Relaxed structures from a DFT study of an O vacancy holding one H in amorphous In-Ga oxide (In:Ga = 1:5)

They can include metastable forms and reference structures, such as a clean host or a free molecule. Learned potentials proposed many of the starting structures, and made any amorphous part.

A periodic cell (Ga60HIn12O107, charge +1), relaxed in r2SCAN:
180
Lattice="13.0556 0 0 0 13.0556 0 0 0 13.0556" pbc="T T T"
Ga 9.883 9.944 0.018
In 7.906 7.719 0.091
O 1.65 11.495 0.11
O 11.663 5.019 0.299
O 9.388 11.69 0.264
Ga 0.385 4.566 0.608
O 9.54 6.365 0.553
O 0.242 2.695 0.729
Ga 11.39 6.894 0.698
In 1.951 7.648 0.705
O 11.098 8.794 0.934
O 5.812 3.353 0.985
O 2.078 5.446 0.957
Ga 4.671 9.125 0.987
O 4.604 0.611 1.055
Ga 4.167 2.394 1.122
Ga 5.481 5.148 1.239
O 9.072 3.668 1.32
O 8.442 9.32 1.29
O 7.034 6.078 1.378
O 3.957 10.828 1.414
O 6.609 12.074 1.432
O 12.286 11.255 1.496
O 10.2 0.654 1.716
Ga 2.054 10.858 1.789
Ga 8.611 5.364 1.868
O 3.545 8.07 2.01
O 1.101 9.255 2.124
Ga 12.261 9.546 2.139
In 8.552 12.062 2.234
Ga 4.943 12.237 2.203
O 0.044 0.585 2.317
O 3.07 3.106 2.358
O 11.796 6.725 2.522
Ga 0.117 2.436 2.628
O 0.49 4.367 2.643
Ga 11.55 12.615 2.61
Ga 2.558 4.932 2.739
O 4.453 5.562 2.7
O 6.022 8.483 2.65
In 9.363 2.258 2.864
Ga 7.741 9.107 2.973
Ga 4.711 7.324 3.234
O 10.27 11.361 3.3
O 2.113 11.846 3.305
O 11.404 2.754 3.466
O 9.178 5.867 3.523
O 8.187 0.693 3.603
O 1.456 6.704 3.658
Ga 10.474 7.2 3.705
O 7.642 10.792 3.684
O 7.665 3.624 3.764
Ga 12.963 5.739 3.816
O 9.358 8.638 3.89
Ga 0.934 0.117 3.994
O 12.116 9.264 3.974
O 4.824 11.842 3.982
O 1.349 1.944 4.074
O 4.817 1.961 4.226
Ga 3.103 2.588 4.322
In 1.154 8.595 4.44
O 12.205 12.781 4.493
O 2.796 4.451 4.579
Ga 10.455 10.026 4.616
Ga 6.172 3.001 4.746
Ga 6.252 10.97 4.838
Ga 8.53 4.818 4.89
O 11.565 6.415 4.98
O 4.169 7.166 5.011
Ga 3.224 11.521 4.956
O 2.867 9.653 5.086
Ga 11.647 3.423 5.157
Ga 7.991 0.469 5.384
O 0.084 4.413 5.408
O 6.015 9.298 5.385
O 5.561 4.581 5.545
O 9.851 3.738 5.573
O 1.916 12.693 5.604
Ga 3.872 5.449 5.725
Ga 4.37 8.814 5.885
Ga 11.271 12.752 6.046
O 7.401 2.155 6.051
O 6.918 12.209 6.051
O 9.649 0.628 6.206
O 10.613 11.033 6.193
O 7.981 5.793 6.304
O 2.723 2.58 6.412
O 0.361 8.217 6.434
O 10.272 8.559 6.427
Ga 11.762 7.434 6.512
O 11.569 2.287 6.615
Ga 1.431 3.909 6.569
O 4.218 11.569 6.632
Ga 9.673 2.394 6.854
O 2.468 5.366 7.052
Ga 6.31 5.468 7.103
H 4.744 6.067 7.27
Ga 1.323 12.362 7.272
O 12.646 12.987 7.328
O 5.146 1.298 7.385
Ga 5.688 12.592 7.419
In 8.911 7.179 7.682
O 4.481 9.003 7.719
O 11.001 6.413 7.812
Ga 10.393 10.06 7.793
Ga 3.427 1.728 7.867
Ga 6.901 2.144 7.883
O 1.85 10.747 7.894
Ga 12.67 1.727 7.954
O 0.692 3.193 8.244
O 6.153 3.869 8.164
O 6.807 6.926 8.263
Ga 3.708 10.632 8.309
O 8.803 2.674 8.429
In 0.833 8.992 8.354
O 7.3 0.386 8.461
O 1.998 0.605 8.466
O 9.029 9.101 8.662
O 11.864 9.432 8.743
Ga 2.359 5.99 8.79
O 2.427 7.794 8.855
Ga 5.579 8.107 8.897
O 10.209 11.776 8.897
O 5.104 11.757 8.969
O 11.515 1.385 9.306
O 9.082 5.801 9.407
Ga 8.62 12.653 9.44
O 0.644 5.705 9.474
Ga 10.944 5.857 9.539
O 3.97 2.355 9.568
Ga 4.966 3.94 9.581
O 3.476 4.951 9.865
Ga 0.277 3.895 10.041
O 11.462 4.154 10.001
O 6.453 9.309 9.988
O 3.361 10.158 10.145
Ga 11.359 12.747 10.068
Ga 1.359 0.481 10.25
In 10.016 2.611 10.191
O 4.539 7.464 10.273
Ga 8.281 9.532 10.257
O 0.094 12.194 10.348
Ga 5.992 11.067 10.392
O 7.832 11.359 10.454
Ga 7.814 5.252 10.566
O 0.646 8.682 10.572
Ga 11.848 8.948 10.552
Ga 2.882 8.405 10.68
O 9.573 0.525 10.763
O 6.33 4.106 10.812
O 11.562 7.089 10.782
O 0.582 2.079 10.871
O 2.885 0.116 11.185
Ga 0.422 6.718 11.187
Ga 4.021 1.545 11.254
O 7.197 6.699 11.438
O 5.789 1.293 11.639
O 8.802 3.958 11.587
O 2.265 6.879 11.63
O 11.306 10.306 11.648
O 9.059 8.892 11.748
O 0.799 4.636 11.754
Ga 5.435 7.105 11.785
In 2.934 4.865 11.985
In 3.331 11.199 11.995
O 5.382 11.633 11.999
O 11.699 0.164 12.262
O 10.76 2.449 12.279
Ga 12.527 1.843 12.385
In 7.056 2.836 12.409
O 3.491 2.852 12.458
In 12.79 11.463 12.506
O 3.2 9.092 12.593
Ga 9.778 0.413 12.808
O 4.664 5.769 12.767
Ga 6.276 0.003 12.942
Ga 10.184 4.082 12.93
O 5.912 8.507 12.881
O 0.047 7.185 13.021
O 7.964 1.048 13.05

A periodic cell (Ga60HIn12O107, charge +1), relaxed in HSE06:
180
Lattice="13.0556 0 0 0 13.0556 0 0 0 13.0556" pbc="T T T"
O 0.068 7.121 0.018
O 1.622 11.551 0.041
Ga 9.872 9.919 0.065
In 7.87 7.718 0.171
O 11.633 5.026 0.298
O 9.416 11.68 0.294
Ga 0.37 4.622 0.615
O 9.548 6.444 0.647
O 0.231 2.752 0.747
Ga 11.389 6.901 0.736
In 1.97 7.627 0.769
Ga 4.507 9.203 0.78
O 5.774 3.296 0.947
O 11.149 8.811 0.947
O 4.559 0.597 1.012
O 2.099 5.455 0.97
Ga 4.13 2.371 1.087
O 7.088 5.863 1.115
Ga 5.469 5.097 1.193
O 8.47 9.312 1.347
O 9.133 3.668 1.377
O 3.913 10.868 1.377
O 6.595 12.124 1.412
O 12.384 11.266 1.533
O 10.168 0.664 1.727
Ga 1.998 10.929 1.733
Ga 8.624 5.364 1.882
O 3.711 8.081 1.987
O 1.169 9.257 2.023
Ga 12.35 9.537 2.112
In 8.53 12.054 2.227
Ga 4.918 12.249 2.167
O 0.027 0.63 2.328
O 3.065 3.069 2.353
Ga 0.118 2.474 2.64
O 11.807 6.729 2.555
Ga 11.552 12.637 2.573
O 0.512 4.402 2.651
Ga 2.603 4.883 2.711
O 4.471 5.528 2.661
In 9.377 2.252 2.894
O 6.49 7.897 2.869
Ga 7.85 9.042 3.069
Ga 4.849 7.273 3.222
O 10.272 11.396 3.256
O 2.087 11.862 3.281
O 11.406 2.785 3.472
O 9.148 5.879 3.549
O 8.2 0.687 3.617
O 7.614 10.766 3.645
O 1.445 6.779 3.681
Ga 10.48 7.161 3.735
O 7.661 3.617 3.791
Ga 12.999 5.763 3.832
O 9.499 8.675 3.941
O 4.799 11.857 3.946
Ga 0.912 0.128 3.984
O 12.237 9.349 3.961
O 1.344 1.951 4.08
O 4.803 1.971 4.26
Ga 3.093 2.587 4.339
In 1.141 8.604 4.534
Ga 10.572 10.097 4.533
O 12.19 12.774 4.483
O 2.804 4.459 4.557
Ga 6.163 3.007 4.761
Ga 6.236 11.004 4.801
Ga 8.514 4.816 4.914
Ga 3.207 11.527 4.932
O 11.586 6.413 5.004
O 4.167 7.163 4.977
O 2.836 9.668 5.114
Ga 11.64 3.454 5.157
O 5.94 9.341 5.306
Ga 7.992 0.476 5.394
O 0.091 4.421 5.407
O 9.842 3.73 5.583
O 5.554 4.584 5.559
O 1.894 12.684 5.586
Ga 3.871 5.463 5.704
Ga 4.346 8.8 5.861
O 6.896 12.222 6.033
Ga 11.265 12.72 6.041
O 7.389 2.145 6.064
O 9.654 0.612 6.213
O 10.667 10.969 6.17
O 7.985 5.77 6.344
O 2.708 2.598 6.415
O 0.321 8.203 6.489
O 10.237 8.469 6.546
O 11.58 2.287 6.579
Ga 1.426 3.932 6.58
Ga 11.741 7.378 6.571
O 4.188 11.594 6.619
Ga 9.697 2.38 6.863
O 2.474 5.379 7.044
Ga 6.305 5.466 7.114
H 4.739 6.076 7.274
Ga 1.316 12.365 7.256
O 12.634 12.981 7.324
O 5.131 1.297 7.413
Ga 5.663 12.596 7.402
In 8.906 7.148 7.739
O 4.481 8.999 7.697
O 11.011 6.317 7.843
Ga 10.374 9.993 7.784
Ga 3.414 1.747 7.866
Ga 12.69 1.744 7.906
Ga 6.904 2.138 7.89
O 1.831 10.755 7.892
O 0.681 3.216 8.24
O 6.16 3.862 8.171
O 6.792 6.932 8.267
Ga 3.698 10.624 8.277
O 1.948 0.641 8.444
O 8.825 2.644 8.44
In 0.82 9.007 8.372
O 7.291 0.383 8.471
O 9.035 9.072 8.734
Ga 2.362 5.996 8.783
O 11.865 9.457 8.772
O 10.161 11.763 8.79
O 2.412 7.799 8.85
Ga 5.568 8.114 8.899
O 5.099 11.736 8.941
O 11.514 1.41 9.236
Ga 8.606 12.633 9.434
O 0.668 5.701 9.498
O 9.08 5.806 9.463
O 3.947 2.398 9.556
Ga 4.978 3.961 9.583
Ga 10.938 5.85 9.584
O 3.501 4.989 9.864
Ga 11.336 12.738 9.875
O 11.458 4.151 10.036
O 6.441 9.322 9.983
Ga 0.264 3.905 10.052
O 3.321 10.167 10.114
Ga 1.297 0.526 10.227
In 10.036 2.596 10.195
O 4.532 7.513 10.297
Ga 8.262 9.516 10.305
O 0.015 12.253 10.346
Ga 5.984 11.073 10.372
O 7.82 11.359 10.464
Ga 7.821 5.275 10.639
O 0.652 8.676 10.58
Ga 11.855 8.946 10.567
O 9.673 0.453 10.723
Ga 2.848 8.41 10.665
O 6.337 4.121 10.82
O 11.582 7.091 10.797
O 0.543 2.104 10.881
O 2.843 0.16 11.12
Ga 3.989 1.578 11.23
Ga 0.43 6.713 11.219
O 7.204 6.763 11.43
O 5.749 1.302 11.621
O 8.795 3.954 11.623
O 2.268 6.901 11.663
O 11.305 10.28 11.674
O 0.8 4.656 11.767
Ga 5.442 7.1 11.788
O 9.011 8.9 11.812
In 3.267 11.268 11.9
In 2.923 4.883 11.969
O 5.335 11.632 11.969
O 10.757 2.441 12.251
Ga 12.531 1.858 12.43
In 7.04 2.826 12.391
O 3.446 2.863 12.44
O 11.736 0.204 12.456
In 12.737 11.488 12.508
O 3.112 9.147 12.554
O 4.655 5.752 12.733
Ga 9.808 0.392 12.814
Ga 6.255 0.004 12.901
O 7.969 1.025 12.935
O 5.882 8.493 12.935
Ga 10.188 4.037 12.953

A periodic cell (Ga60In12O108), relaxed in r2SCAN:
180
Lattice="13.0556 0 0 0 13.0556 0 0 0 13.0556" pbc="T T T"
In 7.917 7.731 0.112
O 1.64 11.504 0.083
O 11.645 5.017 0.244
O 9.392 11.709 0.224
Ga 0.382 4.589 0.591
O 9.544 6.382 0.564
O 0.228 2.715 0.711
Ga 11.389 6.892 0.673
In 1.968 7.648 0.708
O 5.833 3.378 0.93
O 11.111 8.808 0.873
Ga 4.678 9.148 0.948
O 4.587 0.636 1.007
O 2.094 5.452 0.966
Ga 4.185 2.425 1.101
Ga 5.512 5.169 1.219
O 9.071 3.694 1.297
O 8.465 9.352 1.278
O 7.048 6.113 1.427
O 3.958 10.858 1.374
O 6.609 12.109 1.361
O 12.292 11.267 1.482
O 10.185 0.669 1.693
Ga 2.054 10.88 1.763
Ga 8.627 5.38 1.878
O 3.561 8.102 1.989
O 1.109 9.271 2.103
Ga 12.267 9.547 2.093
Ga 4.95 12.274 2.149
In 8.544 12.089 2.182
O 0.033 0.613 2.311
O 3.104 3.143 2.354
O 11.787 6.737 2.498
Ga 0.108 2.462 2.615
O 0.47 4.376 2.616
O 6.037 8.512 2.598
Ga 11.547 12.635 2.583
O 4.486 5.587 2.678
In 9.352 2.28 2.83
Ga 2.603 4.973 2.754
Ga 7.745 9.138 2.955
Ga 4.734 7.351 3.204
O 10.255 11.403 3.272
O 2.108 11.869 3.277
O 11.38 2.765 3.463
O 9.195 5.899 3.533
O 8.159 0.722 3.555
O 1.45 6.715 3.599
O 7.625 10.83 3.637
Ga 10.491 7.237 3.701
O 7.66 3.673 3.787
Ga 12.964 5.743 3.782
O 9.36 8.669 3.886
O 12.107 9.262 3.929
O 4.822 11.875 3.93
Ga 0.937 0.14 3.979
O 1.365 1.966 4.047
O 4.832 2.002 4.237
Ga 3.12 2.639 4.323
In 1.186 8.603 4.401
O 12.214 12.767 4.476
O 2.844 4.503 4.597
Ga 10.469 10.064 4.557
Ga 6.164 3.059 4.779
Ga 6.229 10.98 4.795
Ga 8.527 4.871 4.904
O 4.098 7.211 4.931
Ga 3.229 11.536 4.922
O 11.592 6.43 4.956
O 2.869 9.678 5.06
Ga 11.623 3.446 5.151
Ga 7.975 0.472 5.334
O 5.999 9.296 5.307
O 0.082 4.403 5.369
O 9.84 3.788 5.603
O 5.568 4.621 5.606
O 1.914 12.697 5.587
Ga 3.888 5.561 5.828
Ga 4.37 8.8 5.871
O 7.413 2.149 6.045
O 6.921 12.204 6.008
Ga 11.267 12.739 6.024
O 9.645 0.622 6.142
O 10.62 11.006 6.163
O 7.985 5.869 6.322
O 2.724 2.582 6.397
O 0.402 8.252 6.4
O 10.307 8.505 6.442
Ga 1.427 3.911 6.543
Ga 11.825 7.429 6.494
O 11.549 2.283 6.587
O 4.232 11.561 6.582
Ga 9.645 2.38 6.82
O 2.372 5.4 7.025
Ga 6.374 5.408 7.189
Ga 1.322 12.363 7.255
O 12.639 12.986 7.31
O 5.143 1.255 7.36
O 4.784 6.342 7.43
Ga 5.699 12.557 7.395
In 9.032 7.086 7.738
O 4.521 9.024 7.688
Ga 3.432 1.711 7.84
O 11.149 6.362 7.799
Ga 10.391 10.011 7.765
Ga 12.649 1.739 7.933
Ga 6.897 2.083 7.878
O 1.868 10.762 7.905
O 6.132 3.771 8.146
O 0.688 3.188 8.219
In 0.85 9.003 8.345
Ga 3.734 10.613 8.276
O 7.311 0.334 8.436
O 1.991 0.602 8.447
O 8.795 2.651 8.407
O 6.975 6.576 8.682
Ga 5.44 7.753 8.732
O 9.057 9.015 8.653
O 11.882 9.431 8.724
Ga 2.394 6.01 8.757
O 10.184 11.731 8.839
O 2.435 7.816 8.864
O 5.105 11.74 8.939
O 11.489 1.38 9.273
O 9.261 5.742 9.422
Ga 8.582 12.557 9.446
O 3.955 2.34 9.539
Ga 4.927 3.945 9.539
O 0.657 5.723 9.479
Ga 11.105 5.826 9.536
O 6.391 9.133 9.835
O 3.404 4.897 9.856
Ga 0.34 3.89 10.037
O 11.529 4.11 10.018
Ga 11.327 12.728 9.992
O 3.44 10.157 10.146
Ga 1.343 0.483 10.226
In 9.998 2.628 10.166
Ga 8.191 9.394 10.204
Ga 7.719 5.399 10.32
O 4.502 7.39 10.287
Ga 5.908 10.872 10.328
O 0.062 12.206 10.32
O 7.762 11.23 10.379
Ga 11.866 8.962 10.537
O 0.666 8.721 10.58
O 9.587 0.456 10.721
O 6.293 4.187 10.748
Ga 2.909 8.415 10.687
O 11.604 7.105 10.788
O 0.584 2.079 10.858
O 2.866 0.126 11.171
Ga 4.003 1.559 11.234
Ga 0.449 6.734 11.191
O 8.775 3.984 11.5
O 7.234 6.664 11.515
O 5.779 1.325 11.589
O 2.271 6.903 11.648
O 11.296 10.328 11.609
O 9.037 8.882 11.72
O 0.833 4.644 11.754
Ga 5.48 7.129 11.758
O 5.396 11.62 11.923
In 2.962 4.896 11.99
In 3.341 11.226 11.987
O 11.712 0.19 12.292
O 10.723 2.447 12.255
In 7.055 2.895 12.311
Ga 12.508 1.869 12.367
O 3.493 2.872 12.441
In 12.775 11.483 12.483
O 3.204 9.115 12.582
Ga 6.3 0.007 12.843
Ga 9.786 0.439 12.768
O 4.677 5.824 12.777
O 5.933 8.559 12.837
Ga 10.136 4.113 12.856
O 7.965 1.074 12.957
O 0.065 7.161 13.038
Ga 9.872 9.959 13.014

A periodic cell (Ga60HIn12O107, net moment 1 μB), relaxed in r2SCAN:
180
Lattice="13.0556 0 0 0 13.0556 0 0 0 13.0556" pbc="T T T"
Ga 9.802 9.976 0.087
O 11.539 5.052 0.243
O 9.312 11.744 0.197
In 7.831 7.765 0.283
Ga 0.301 4.705 0.553
O 0.248 2.824 0.687
O 9.438 6.415 0.744
Ga 11.294 6.914 0.723
In 1.895 7.719 0.651
O 2.004 5.525 0.93
O 11.032 8.815 0.932
O 5.723 3.343 1.011
O 4.009 0.641 1.106
Ga 4.023 2.431 1.112
Ga 4.665 9.188 1.062
O 8.949 3.696 1.309
O 3.913 10.904 1.282
O 6.514 12.495 1.312
Ga 5.405 5.136 1.366
O 8.347 9.418 1.427
O 12.233 11.294 1.434
O 6.936 6.094 1.61
O 10.109 0.711 1.666
Ga 1.982 10.943 1.678
Ga 8.529 5.358 2.038
O 3.45 8.133 1.98
O 1.055 9.314 1.961
Ga 12.256 9.58 2.057
Ga 4.821 12.408 2.076
In 8.453 12.184 2.159
O 13.025 0.679 2.3
O 2.991 3.256 2.348
O 11.713 6.757 2.537
Ga 11.511 12.669 2.518
Ga 0.116 2.519 2.57
O 0.424 4.451 2.626
O 5.876 8.615 2.612
Ga 2.441 5.059 2.747
O 4.331 5.651 2.763
In 9.365 2.313 2.857
Ga 4.582 7.44 3.245
Ga 7.576 9.261 3.161
O 10.188 11.477 3.208
O 2.053 11.931 3.186
O 11.376 2.847 3.395
O 8.213 0.774 3.618
O 1.411 6.74 3.642
O 7.445 11.043 3.552
O 9.198 5.827 3.685
Ga 10.402 7.261 3.746
Ga 12.889 5.803 3.811
O 4.741 11.887 3.84
Ga 0.918 0.153 3.942
O 7.75 3.649 3.862
O 9.3 8.722 3.932
O 12.072 9.299 3.888
O 1.328 1.984 4.035
O 4.8 2.055 4.126
Ga 3.082 2.655 4.248
In 1.086 8.645 4.441
Ga 10.441 10.134 4.437
O 12.241 12.659 4.437
O 2.729 4.504 4.614
Ga 6.181 3 4.755
Ga 3.166 11.42 4.806
O 2.712 9.676 4.916
Ga 6.105 11.105 4.852
O 11.545 6.499 4.987
Ga 11.726 3.371 5.109
Ga 8.684 4.704 5.086
O 4.372 7.202 5.067
O 6.519 9.326 5.106
Ga 8.075 0.527 5.394
O 0.057 4.497 5.388
O 5.553 4.556 5.589
O 1.949 12.668 5.583
Ga 3.909 5.482 5.672
O 10.016 3.63 5.809
O 7.322 2.129 6.035
O 6.992 12.255 6.029
Ga 11.319 12.659 5.995
Ga 5.639 8.145 6.122
O 10.602 10.937 6.091
O 9.732 0.593 6.249
O 11.932 1.996 6.313
O 2.68 2.613 6.377
O 4.46 11.355 6.37
Ga 1.476 4.035 6.476
O 8.02 5.665 6.482
O 0.318 8.227 6.461
Ga 11.751 7.395 6.576
O 10.188 8.418 6.553
O 2.526 5.463 7.026
Ga 10.11 2.211 7.106
Ga 6.312 5.361 7.198
Ga 1.325 12.241 7.214
O 5.054 1.235 7.341
H 4.804 6.033 7.364
Ga 5.737 12.61 7.355
O 12.596 12.729 7.409
O 4.887 8.829 7.7
Ga 10.331 9.967 7.717
Ga 12.976 1.686 7.802
Ga 3.384 1.753 7.815
O 11.069 6.272 7.823
In 8.962 7.079 7.799
Ga 7.005 2.148 7.869
O 2.033 10.73 7.923
Ga 3.917 10.427 8.046
O 0.697 3.329 8.175
O 6.099 3.742 8.182
O 1.733 0.736 8.346
In 0.871 9.008 8.333
O 8.867 2.665 8.404
O 7.272 0.42 8.503
O 11.882 9.517 8.689
O 10.062 11.72 8.664
O 11.374 1.524 8.791
Ga 2.382 6.059 8.773
O 6.839 6.468 8.768
O 2.533 7.875 8.848
O 9.057 9.027 8.779
O 5.194 11.623 8.782
Ga 5.68 7.878 9.073
O 0.645 5.805 9.427
Ga 8.571 12.606 9.446
O 9.176 5.845 9.544
Ga 11.348 12.788 9.471
O 3.872 2.316 9.555
Ga 4.894 3.889 9.584
Ga 11.013 5.851 9.581
O 3.407 4.925 9.842
Ga 0.289 3.959 9.965
O 11.482 4.139 10.017
O 6.519 9.15 10.088
O 3.707 10.115 10.103
Ga 1.261 0.52 10.214
In 9.996 2.636 10.201
O 12.969 12.316 10.249
Ga 8.306 9.541 10.349
Ga 5.822 10.848 10.302
O 4.542 7.347 10.392
O 7.725 11.341 10.438
Ga 7.67 5.382 10.452
O 0.654 8.764 10.528
Ga 11.845 9.011 10.492
O 9.81 0.444 10.575
Ga 2.972 8.435 10.692
O 0.444 2.101 10.776
O 6.229 4.159 10.81
O 11.583 7.157 10.753
O 2.817 0.093 11.047
Ga 0.404 6.775 11.164
Ga 3.913 1.549 11.279
O 8.716 3.986 11.532
O 2.23 6.923 11.605
O 11.232 10.29 11.63
O 5.671 1.358 11.715
O 0.758 4.688 11.696
O 7.186 6.601 11.695
Ga 5.433 7.062 11.928
O 8.972 8.893 11.88
O 5.397 11.653 11.88
In 2.893 4.917 11.984
In 3.335 11.222 11.981
O 10.706 2.486 12.25
Ga 12.508 1.935 12.393
O 3.379 2.894 12.424
In 6.981 2.919 12.397
In 12.685 11.515 12.408
O 11.778 0.274 12.537
O 3.149 9.133 12.53
O 8.053 1.068 12.631
Ga 6.497 12.994 12.608
Ga 9.874 0.445 12.739
Ga 10.044 4.115 12.902
O 4.597 5.76 12.885
O 5.859 8.547 12.916
O 13.036 7.139 13.029
O 1.57 11.52 13.026

A periodic cell (Ga60HIn12O107, net moment 1 μB), relaxed in HSE06:
180
Lattice="13.0556 0 0 0 13.0556 0 0 0 13.0556" pbc="T T T"
Ga 9.819 9.971 0.092
O 11.564 5.058 0.243
In 7.839 7.773 0.226
O 9.333 11.734 0.237
Ga 0.308 4.665 0.57
In 1.898 7.719 0.633
O 0.211 2.798 0.713
O 9.468 6.441 0.663
Ga 11.322 6.925 0.707
O 1.992 5.52 0.941
O 11.048 8.825 0.946
O 5.748 3.359 0.979
O 4.124 0.648 1.093
Ga 4.06 2.434 1.108
Ga 4.675 9.172 1.059
O 9.029 3.725 1.323
Ga 5.427 5.148 1.33
O 3.932 10.88 1.296
O 6.524 12.413 1.323
O 8.368 9.371 1.418
O 6.962 6.097 1.523
O 12.213 11.303 1.464
O 10.125 0.723 1.676
Ga 2.02 10.914 1.69
Ga 8.567 5.404 1.948
O 1.059 9.309 1.947
O 3.458 8.113 1.958
Ga 12.273 9.586 2.068
Ga 4.834 12.376 2.086
In 8.463 12.19 2.168
O 13.03 0.674 2.308
O 3.02 3.233 2.349
O 11.717 6.756 2.526
Ga 11.509 12.685 2.549
Ga 0.101 2.508 2.606
O 0.427 4.435 2.637
O 5.883 8.594 2.614
Ga 2.47 5.03 2.735
O 4.355 5.646 2.732
In 9.373 2.332 2.854
Ga 7.594 9.242 3.136
Ga 4.576 7.43 3.24
O 2.066 11.932 3.174
O 10.182 11.516 3.264
O 11.378 2.824 3.452
O 7.466 11.019 3.546
O 8.179 0.808 3.573
O 9.136 5.928 3.61
O 1.404 6.745 3.661
Ga 10.418 7.289 3.725
O 7.682 3.689 3.821
Ga 12.901 5.8 3.798
O 4.744 11.867 3.849
Ga 0.928 0.145 3.943
O 9.322 8.748 3.941
O 12.08 9.308 3.898
O 1.337 1.974 4.041
O 4.802 2.049 4.171
Ga 3.085 2.646 4.263
In 1.09 8.629 4.467
Ga 10.456 10.152 4.463
O 12.223 12.736 4.456
O 2.745 4.496 4.591
Ga 6.175 3.022 4.753
Ga 6.112 11.07 4.822
Ga 3.165 11.41 4.81
O 2.718 9.666 4.861
Ga 8.558 4.838 4.981
O 11.534 6.475 4.964
Ga 11.661 3.45 5.148
O 4.35 7.184 5.057
O 6.491 9.308 5.109
Ga 8.02 0.497 5.336
O 0.065 4.474 5.409
O 9.881 3.737 5.641
O 5.549 4.566 5.606
O 1.963 12.662 5.555
Ga 3.891 5.468 5.676
O 7.361 2.134 6.034
O 6.949 12.246 5.997
Ga 11.29 12.69 6.008
Ga 5.591 8.148 6.13
O 10.633 10.954 6.127
O 9.679 0.607 6.169
O 2.709 2.604 6.392
O 4.419 11.366 6.401
O 11.659 2.21 6.508
Ga 1.462 3.977 6.517
O 7.984 5.738 6.451
O 0.312 8.205 6.458
Ga 11.747 7.376 6.555
O 10.214 8.428 6.563
Ga 9.787 2.339 6.882
O 2.521 5.409 7.034
Ga 6.298 5.386 7.212
Ga 1.366 12.307 7.213
Ga 5.7 12.569 7.337
O 12.663 12.904 7.303
O 5.086 1.231 7.37
H 4.772 6.033 7.393
O 4.856 8.849 7.705
Ga 10.367 9.97 7.747
Ga 3.392 1.738 7.843
O 11.061 6.257 7.8
In 8.966 7.091 7.79
Ga 12.78 1.705 7.862
Ga 6.899 2.096 7.855
O 1.99 10.721 7.855
Ga 3.871 10.433 8.083
O 0.704 3.232 8.194
O 6.102 3.748 8.179
In 0.878 9.005 8.314
O 1.89 0.645 8.402
O 8.842 2.636 8.403
O 7.283 0.381 8.462
O 11.902 9.497 8.709
O 10.128 11.733 8.733
Ga 2.391 6.03 8.774
O 6.837 6.489 8.761
O 2.509 7.84 8.823
O 9.051 9.035 8.754
O 5.169 11.625 8.798
O 11.509 1.421 9.132
Ga 5.668 7.895 9.064
O 0.67 5.734 9.437
Ga 8.584 12.602 9.418
O 9.185 5.852 9.524
O 3.912 2.324 9.565
Ga 4.914 3.901 9.591
Ga 11.025 5.84 9.557
Ga 11.332 12.742 9.754
O 3.432 4.928 9.859
Ga 0.3 3.909 9.992
O 11.494 4.131 10.001
O 6.507 9.173 10.075
O 3.607 10.12 10.077
Ga 1.295 0.496 10.212
In 10.027 2.611 10.166
Ga 8.302 9.532 10.326
Ga 5.874 10.895 10.295
O 13.038 12.253 10.303
O 4.525 7.382 10.38
O 7.747 11.332 10.405
Ga 7.694 5.383 10.451
O 0.698 8.737 10.508
Ga 11.902 9.004 10.512
O 9.714 0.428 10.652
O 11.619 7.144 10.717
Ga 2.92 8.432 10.672
O 0.55 2.096 10.843
O 6.266 4.155 10.8
O 2.832 0.097 11.104
Ga 0.414 6.726 11.164
Ga 3.92 1.553 11.283
O 8.739 3.978 11.528
O 7.176 6.632 11.645
O 2.232 6.904 11.607
O 11.29 10.286 11.647
O 5.685 1.359 11.699
O 0.763 4.678 11.718
Ga 5.418 7.076 11.905
O 8.988 8.922 11.861
In 3.329 11.202 11.95
O 5.389 11.657 11.871
In 2.895 4.91 11.99
O 10.73 2.481 12.225
Ga 12.52 1.91 12.388
O 3.405 2.901 12.432
In 6.996 2.909 12.373
O 11.751 0.251 12.455
O 3.147 9.127 12.518
In 12.718 11.514 12.467
O 8.021 1.074 12.728
Ga 6.442 13.014 12.661
Ga 9.843 0.44 12.756
Ga 10.087 4.101 12.877
O 4.601 5.761 12.857
O 5.861 8.54 12.911
O 13.041 7.18 13.002
O 1.597 11.5 13.049
